Relaxed surfaces of Mo7N30Ti21 (P-31m)

Miller indices refer to the conventional cell with roughly a = 5.1 Å, c = 25.1 Å. A slab's termination, or an adsorbate's site, needn't be the most stable one. Unless it was free, the lattice is the bulk crystal's, which may come from another functional.

A (0001) slab (14 Mo, 60 N and 42 Ti atoms, net moment 3.4 μB), relaxed in r2SCAN:
116
Lattice="5.1133 0 0 0.0016 8.8573 0 0 0 39.7219" pbc="T T F"
Mo 5.052 8.856 7.678
N 0.805 1.447 8.548
N 0.806 7.406 8.548
N 3.377 8.855 8.564
N 3.403 2.945 8.704
N 0.864 4.427 8.699
N 3.403 5.908 8.704
Mo 1.722 2.991 9.768
Mo 1.722 5.862 9.768
Mo 1.727 8.855 9.843
Mo 4.232 1.528 9.879
Mo 4.238 4.427 9.858
Mo 4.233 7.325 9.879
N 0.866 1.492 11.15
N 0.867 7.361 11.15
N 3.378 2.97 11.21
N 0.843 4.426 11.197
N 3.379 5.883 11.21
N 3.426 8.855 11.186
Ti 2.548 1.475 12.52
Ti 0.005 2.951 12.517
Ti 2.553 4.426 12.535
Ti 0.005 5.902 12.517
Ti 2.549 7.378 12.52
Ti 0.01 8.855 12.507
N 4.263 1.472 13.675
N 1.702 2.947 13.686
N 4.263 4.427 13.681
N 1.702 5.906 13.686
N 4.264 7.381 13.675
N 1.701 8.855 13.68
Ti 0.853 1.472 14.91
Ti 3.407 2.951 14.911
Ti 0.851 4.427 14.91
Ti 3.408 5.903 14.911
Ti 0.854 7.381 14.91
Ti 3.407 8.855 14.897
N 2.556 1.473 16.163
N 5.112 2.95 16.162
N 2.556 4.427 16.164
N 5.113 5.904 16.162
N 2.557 7.38 16.163
N 5.113 8.855 16.161
Ti 4.259 1.473 17.402
Ti 1.702 2.951 17.403
Ti 4.26 4.427 17.405
Ti 1.703 5.903 17.403
Ti 4.26 7.38 17.402
Ti 1.708 8.855 17.403
N 0.851 1.475 18.625
N 3.408 2.95 18.626
N 0.852 4.427 18.626
N 3.409 5.903 18.626
N 0.852 7.379 18.625
N 3.41 8.855 18.627
Ti 2.556 1.474 19.859
Ti 5.113 2.95 19.863
Ti 2.556 4.427 19.863
Ti 5.113 5.903 19.863
Ti 2.557 7.379 19.859
Ti 5.114 8.855 19.859
N 4.26 1.474 21.096
N 1.704 2.95 21.097
N 4.26 4.427 21.095
N 1.704 5.903 21.097
N 4.261 7.379 21.096
N 1.705 8.855 21.096
Ti 0.853 1.474 22.319
Ti 3.41 2.952 22.32
Ti 0.849 4.427 22.319
Ti 3.41 5.902 22.32
Ti 0.854 7.379 22.319
Ti 3.41 8.855 22.317
N 2.556 1.475 23.56
N 5.112 2.951 23.559
N 2.557 4.427 23.56
N 5.113 5.902 23.559
N 2.557 7.379 23.56
N 0.001 8.856 23.558
Ti 4.261 1.474 24.811
Ti 1.702 2.952 24.812
Ti 4.263 4.427 24.825
Ti 1.702 5.901 24.812
Ti 4.262 7.38 24.811
Ti 1.706 8.856 24.812
N 0.854 1.477 26.036
N 3.406 2.953 26.047
N 0.856 4.427 26.041
N 3.406 5.901 26.047
N 0.855 7.376 26.036
N 3.407 8.856 26.041
Ti 2.551 1.474 27.205
Ti 0.007 2.95 27.202
Ti 2.547 4.427 27.215
Ti 0.008 5.904 27.202
Ti 2.552 7.38 27.205
Ti 0.004 8.856 27.187
N 4.29 1.455 28.512
N 4.244 4.427 28.536
N 4.291 7.399 28.512
N 1.713 8.856 28.525
N 1.689 2.933 28.572
N 1.69 5.921 28.572
Mo 3.437 2.896 29.843
Mo 3.437 5.957 29.843
Mo 0.83 4.427 29.879
Mo 3.432 8.856 29.864
Mo 0.833 1.434 29.954
Mo 0.834 7.42 29.954
N 4.266 1.48 31.018
N 4.267 7.374 31.018
N 1.693 8.855 31.023
N 1.75 2.977 31.174
N 4.293 4.427 31.158
N 1.75 5.876 31.174
Mo 2.618 4.427 32.044

A (0001) slab with N2 beyond the crystal's formula (14 Mo, 62 N and 42 Ti atoms), relaxed in r2SCAN:
118
Lattice="5.1133 0 0 0.0016 8.8573 0 0 0 42.2449" pbc="T T F"
N 5.106 0 7.104
Mo 5.101 8.853 8.746
N 0.826 1.448 9.85
N 0.827 7.398 9.85
N 3.439 8.851 9.888
N 3.403 2.942 9.983
N 0.846 4.423 9.968
N 3.403 5.903 9.983
Mo 1.71 2.969 11.042
Mo 1.711 5.876 11.042
Mo 4.244 1.501 11.136
Mo 4.24 4.423 11.104
Mo 4.245 7.344 11.136
Mo 1.727 8.851 11.111
N 0.863 1.484 12.418
N 0.864 7.361 12.418
N 3.43 8.851 12.443
N 3.383 2.963 12.479
N 0.834 4.422 12.464
N 3.384 5.882 12.479
Ti 2.544 1.475 13.78
Ti 0.003 2.955 13.778
Ti 2.556 4.423 13.781
Ti 0.004 5.89 13.778
Ti 2.545 7.37 13.78
Ti 5.111 8.851 13.765
N 4.26 1.468 14.934
N 1.699 2.944 14.946
N 4.258 4.423 14.946
N 1.699 5.901 14.946
N 4.261 7.377 14.934
N 1.7 8.851 14.936
Ti 0.849 1.465 16.173
Ti 3.405 2.945 16.172
Ti 0.851 4.423 16.174
Ti 3.406 5.9 16.171
Ti 0.85 7.38 16.173
Ti 3.403 8.851 16.166
N 2.553 1.47 17.424
N 5.11 2.946 17.423
N 2.555 4.423 17.426
N 5.111 5.9 17.423
N 2.554 7.375 17.424
N 5.11 8.851 17.424
Ti 4.257 1.47 18.662
Ti 1.701 2.947 18.664
Ti 4.257 4.423 18.666
Ti 1.702 5.899 18.664
Ti 4.258 7.376 18.662
Ti 1.705 8.851 18.665
N 0.849 1.47 19.887
N 3.406 2.946 19.887
N 0.85 4.423 19.887
N 3.407 5.899 19.887
N 0.85 7.375 19.887
N 3.407 8.851 19.888
Ti 2.553 1.471 21.121
Ti 5.111 2.946 21.124
Ti 2.555 4.423 21.124
Ti 5.111 5.899 21.124
Ti 2.554 7.375 21.121
Ti 5.111 8.851 21.121
N 4.258 1.471 22.358
N 1.702 2.947 22.358
N 4.258 4.423 22.357
N 1.702 5.899 22.358
N 4.259 7.375 22.358
N 1.702 8.852 22.358
Ti 0.85 1.47 23.581
Ti 3.407 2.947 23.583
Ti 0.848 4.423 23.58
Ti 3.407 5.898 23.583
Ti 0.851 7.375 23.581
Ti 3.408 8.852 23.579
N 2.554 1.471 24.821
N 5.111 2.947 24.821
N 2.556 4.423 24.82
N 5.111 5.899 24.821
N 2.555 7.375 24.821
N 5.111 8.852 24.819
Ti 4.259 1.471 26.073
Ti 1.702 2.952 26.072
Ti 4.262 4.423 26.079
Ti 1.702 5.894 26.072
Ti 4.26 7.374 26.073
Ti 1.701 8.852 26.071
N 0.852 1.473 27.299
N 3.404 2.949 27.311
N 0.852 4.423 27.309
N 3.405 5.897 27.311
N 0.853 7.373 27.299
N 3.408 8.852 27.299
Ti 2.547 1.462 28.467
Ti 0.007 2.942 28.465
Ti 2.555 4.423 28.48
Ti 0.007 5.904 28.465
Ti 2.548 7.384 28.467
Ti 5.109 8.852 28.464
N 4.28 1.454 29.766
N 1.688 2.933 29.827
N 4.235 4.423 29.802
N 1.688 5.913 29.827
N 4.281 7.392 29.766
N 1.718 8.852 29.78
Mo 3.42 2.915 31.109
Mo 0.825 4.423 31.134
Mo 3.421 5.931 31.109
Mo 3.425 8.852 31.141
Mo 0.841 1.448 31.203
Mo 0.842 7.398 31.203
N 4.261 1.474 32.262
N 4.262 7.371 32.262
N 1.706 8.851 32.277
N 1.725 2.969 32.394
N 4.227 4.423 32.357
N 1.725 5.876 32.395
Mo 2.564 4.422 33.499
N 2.558 4.417 35.141

A (0001) slab (14 Mo, 60 N and 42 Ti atoms), relaxed in r2SCAN:
116
Lattice="5.1133 0 0 0.0016 8.8573 0 0 0 42.2449" pbc="T T F"
N 5.043 8.851 7.131
Mo 5.098 8.851 8.772
N 0.842 1.475 9.868
N 0.843 7.37 9.868
N 3.445 8.851 9.899
N 3.399 2.978 9.99
N 3.4 5.867 9.99
Mo 4.256 1.505 11.142
Mo 1.73 2.907 11.074
Mo 4.167 4.423 11.083
Mo 1.73 5.938 11.074
Mo 4.257 7.34 11.142
Mo 1.727 8.851 11.117
N 0.832 4.423 12.34
N 0.858 1.458 12.439
N 0.859 7.387 12.439
N 3.431 8.851 12.446
N 3.394 2.95 12.493
N 3.394 5.895 12.493
Ti 2.548 1.468 13.798
Ti 0.002 2.957 13.764
Ti 2.542 4.423 13.763
Ti 0.003 5.888 13.764
Ti 2.549 7.377 13.798
Ti 5.108 8.851 13.793
N 4.262 1.475 14.94
N 1.695 2.95 14.937
N 4.255 4.423 14.93
N 1.695 5.895 14.937
N 4.263 7.37 14.94
N 1.702 8.851 14.952
Ti 0.851 1.47 16.17
Ti 3.402 2.947 16.162
Ti 0.853 4.423 16.173
Ti 3.402 5.899 16.162
Ti 0.852 7.376 16.17
Ti 3.407 8.851 16.177
N 2.554 1.472 17.425
N 5.109 2.948 17.421
N 2.553 4.423 17.423
N 5.109 5.898 17.421
N 2.555 7.374 17.425
N 5.112 8.851 17.426
Ti 4.258 1.473 18.665
Ti 1.702 2.947 18.664
Ti 4.255 4.423 18.663
Ti 1.703 5.898 18.664
Ti 4.259 7.372 18.665
Ti 1.703 8.851 18.665
N 0.849 1.47 19.887
N 3.406 2.946 19.887
N 0.849 4.423 19.885
N 3.406 5.899 19.887
N 0.85 7.376 19.887
N 3.408 8.851 19.887
Ti 2.553 1.471 21.122
Ti 5.111 2.946 21.123
Ti 2.555 4.423 21.121
Ti 5.112 5.899 21.123
Ti 2.554 7.375 21.122
Ti 5.11 8.851 21.124
N 4.258 1.471 22.357
N 1.701 2.947 22.358
N 4.257 4.423 22.358
N 1.702 5.899 22.358
N 4.259 7.375 22.357
N 1.703 8.851 22.36
Ti 0.848 1.47 23.581
Ti 3.406 2.944 23.58
Ti 0.849 4.423 23.58
Ti 3.406 5.902 23.58
Ti 0.85 7.376 23.581
Ti 3.41 8.852 23.582
N 2.555 1.469 24.824
N 5.11 2.945 24.82
N 2.554 4.423 24.819
N 5.111 5.901 24.82
N 2.556 7.376 24.824
N 5.113 8.852 24.822
Ti 4.262 1.47 26.083
Ti 1.7 2.947 26.075
Ti 4.259 4.423 26.068
Ti 1.701 5.899 26.075
Ti 4.263 7.376 26.083
Ti 1.699 8.852 26.072
N 0.856 1.467 27.307
N 3.402 2.942 27.305
N 0.85 4.423 27.293
N 3.403 5.904 27.305
N 0.857 7.379 27.307
N 3.41 8.852 27.315
Ti 0.003 2.949 28.447
Ti 0.003 5.897 28.447
Ti 2.548 1.46 28.481
Ti 2.557 4.423 28.452
Ti 2.549 7.386 28.481
Ti 0.011 8.852 28.482
N 4.27 1.467 29.752
N 1.693 2.959 29.806
N 4.235 4.423 29.799
N 1.693 5.887 29.806
N 4.271 7.379 29.752
N 1.72 8.852 29.905
Mo 3.408 2.912 31.103
Mo 0.825 4.423 31.128
Mo 3.408 5.934 31.103
Mo 0.821 1.51 31.171
Mo 0.822 7.336 31.171
Mo 3.498 8.852 31.162
N 4.265 1.439 32.255
N 4.22 4.423 32.346
N 4.266 7.407 32.255
N 1.708 2.942 32.377
N 1.709 5.904 32.377
Mo 2.568 4.423 33.473
N 2.622 4.424 35.114

A (0001) slab with Mo6N28Ti21 beyond the crystal's formula (13 Mo, 58 N and 42 Ti atoms, net moment 1.1 μB), relaxed in r2SCAN:
113
Lattice="5.1133 0 0 2.5558 4.4287 0 0 0 62.2208" pbc="T T F"
N 4.27 1.475 7.493
N 1.713 2.949 7.493
Mo 5.935 1.543 8.592
Mo 3.378 2.881 8.592
Mo 6.051 4.426 8.593
N 4.267 4.426 9.837
N 4.267 1.474 9.998
N 1.71 2.95 9.998
Ti 2.553 1.457 11.239
Ti 5.109 2.966 11.239
Ti 2.58 4.426 11.238
N 0.857 1.474 12.416
N 3.413 2.949 12.416
N 5.972 4.426 12.416
Ti 4.266 1.473 13.644
Ti 1.71 2.95 13.644
Ti 4.266 4.426 13.671
N 2.561 1.474 14.9
N 5.118 2.95 14.899
N 2.561 4.426 14.9
Ti 0.855 1.477 16.137
Ti 3.411 2.946 16.137
Ti 5.973 4.426 16.137
N 4.265 1.473 17.365
N 1.708 2.949 17.365
N 4.264 4.426 17.362
Ti 2.561 1.474 18.6
Ti 5.117 2.948 18.6
Ti 2.559 4.426 18.601
N 0.855 1.473 19.834
N 3.412 2.949 19.834
N 5.968 4.425 19.834
Ti 4.264 1.473 21.057
Ti 1.707 2.949 21.057
Ti 4.264 4.425 21.055
N 2.559 1.473 22.299
N 5.115 2.949 22.3
N 2.559 4.425 22.298
Ti 0.854 1.471 23.556
Ti 3.41 2.951 23.557
Ti 5.968 4.425 23.557
N 4.264 1.472 24.781
N 1.707 2.95 24.781
N 4.262 4.425 24.781
Ti 2.559 1.473 25.931
Ti 5.115 2.949 25.931
Ti 2.558 4.425 25.941
N 0.851 1.467 27.296
N 3.407 2.955 27.296
N 5.974 4.425 27.296
Mo 4.253 1.491 28.627
Mo 1.696 2.931 28.627
Mo 4.283 4.425 28.627
N 0.83 1.43 29.85
N 3.386 2.991 29.85
N 6.016 4.425 29.85
Mo 2.558 4.425 31.11
N 4.287 1.43 32.37
N 1.73 2.991 32.37
N 4.214 4.425 32.37
Mo 0.865 1.49 33.594
Mo 3.421 2.93 33.594
Mo 5.946 4.424 33.594
N 4.266 1.466 34.925
N 1.71 2.954 34.925
N 4.256 4.424 34.925
Ti 2.558 1.472 36.29
Ti 5.115 2.948 36.29
Ti 2.558 4.424 36.28
N 0.854 1.471 37.44
N 3.41 2.949 37.44
N 5.967 4.424 37.44
Ti 4.263 1.47 38.664
Ti 1.706 2.949 38.664
Ti 4.261 4.424 38.664
N 2.558 1.472 39.921
N 5.114 2.948 39.921
N 2.557 4.424 39.923
Ti 0.853 1.472 41.164
Ti 3.41 2.948 41.164
Ti 5.966 4.424 41.165
N 4.262 1.471 42.387
N 1.705 2.948 42.387
N 4.261 4.424 42.387
Ti 2.557 1.472 43.621
Ti 5.113 2.947 43.621
Ti 2.558 4.424 43.62
N 0.852 1.471 44.856
N 3.409 2.948 44.856
N 5.965 4.424 44.859
Ti 4.263 1.475 46.084
Ti 1.706 2.944 46.084
Ti 4.256 4.424 46.084
N 2.556 1.471 47.321
N 5.112 2.947 47.321
N 2.555 4.424 47.321
Ti 0.851 1.471 48.577
Ti 3.407 2.947 48.577
Ti 5.964 4.424 48.55
N 4.26 1.472 49.805
N 1.703 2.946 49.805
N 4.258 4.423 49.805
Ti 2.564 1.455 50.982
Ti 5.121 2.963 50.982
Ti 7.65 4.423 50.983
N 0.85 1.471 52.223
N 3.406 2.947 52.223
N 5.962 4.423 52.384
Mo 4.296 1.539 53.629
Mo 1.739 2.878 53.629
Mo 4.178 4.423 53.628
N 5.961 1.472 54.728
N 3.404 2.946 54.727

A (0001) slab with Mo7N18Ti6 beyond the crystal's formula (14 Mo, 48 N and 27 Ti atoms, net moment 0.9 μB), relaxed in r2SCAN:
89
Lattice="5.1133 0 0 2.5558 4.4287 0 0 0 52.3829" pbc="T T F"
N 4.264 1.47 7.609
N 1.707 2.948 7.609
N 4.263 4.423 7.609
Ti 2.559 1.471 8.384
Ti 5.116 2.947 8.384
Ti 2.559 4.424 8.39
N 0.852 1.465 9.938
N 3.409 2.952 9.938
N 5.974 4.423 9.938
Mo 4.254 1.488 11.226
Mo 1.697 2.929 11.226
Mo 4.284 4.423 11.226
N 0.827 1.421 12.457
N 3.383 2.996 12.457
N 6.025 4.422 12.457
Mo 2.559 4.423 13.662
N 4.291 1.424 14.941
N 1.734 2.993 14.941
N 4.21 4.423 14.941
Mo 0.866 1.489 16.165
Mo 3.423 2.928 16.165
Mo 5.946 4.423 16.165
N 4.268 1.464 17.495
N 1.711 2.953 17.495
N 4.256 4.423 17.495
Ti 2.559 4.423 18.849
Ti 2.56 1.47 18.862
Ti 5.116 2.946 18.862
N 0.855 1.469 20.01
N 3.411 2.947 20.01
N 5.969 4.423 20.01
Ti 4.265 1.469 21.235
Ti 1.708 2.948 21.235
Ti 4.262 4.423 21.235
N 2.56 1.47 22.491
N 5.116 2.946 22.491
N 2.559 4.423 22.492
Ti 0.855 1.47 23.734
Ti 3.412 2.946 23.734
Ti 5.968 4.423 23.734
N 4.264 1.47 24.956
N 1.707 2.947 24.956
N 4.264 4.423 24.956
Ti 2.56 1.47 26.191
Ti 5.116 2.947 26.191
Ti 2.559 4.423 26.191
N 0.855 1.47 27.427
N 3.412 2.947 27.427
N 5.968 4.423 27.427
Ti 4.264 1.471 28.649
Ti 1.707 2.947 28.649
Ti 4.264 4.423 28.649
N 2.56 1.47 29.892
N 5.116 2.947 29.892
N 2.559 4.423 29.89
Ti 0.854 1.469 31.148
Ti 3.411 2.948 31.148
Ti 5.97 4.423 31.148
N 4.265 1.47 32.373
N 1.708 2.948 32.373
N 4.263 4.423 32.373
Ti 2.56 1.471 33.521
Ti 5.116 2.947 33.521
Ti 2.559 4.423 33.534
N 0.851 1.464 34.888
N 3.408 2.953 34.888
N 5.975 4.423 34.888
Mo 4.253 1.489 36.218
Mo 1.696 2.928 36.218
Mo 4.285 4.423 36.218
N 0.829 1.424 37.442
N 3.385 2.993 37.442
N 6.021 4.423 37.442
Mo 2.559 4.422 38.721
N 4.292 1.421 39.926
N 1.735 2.996 39.926
N 4.207 4.423 39.926
Mo 0.865 1.488 41.157
Mo 3.422 2.929 41.157
Mo 5.948 4.423 41.157
N 4.267 1.465 42.445
N 1.71 2.952 42.445
N 4.257 4.423 42.445
Ti 2.56 1.47 43.999
Ti 5.117 2.946 43.999
Ti 2.56 4.422 43.993
N 0.855 1.469 44.774
N 3.412 2.947 44.774
N 5.969 4.422 44.774
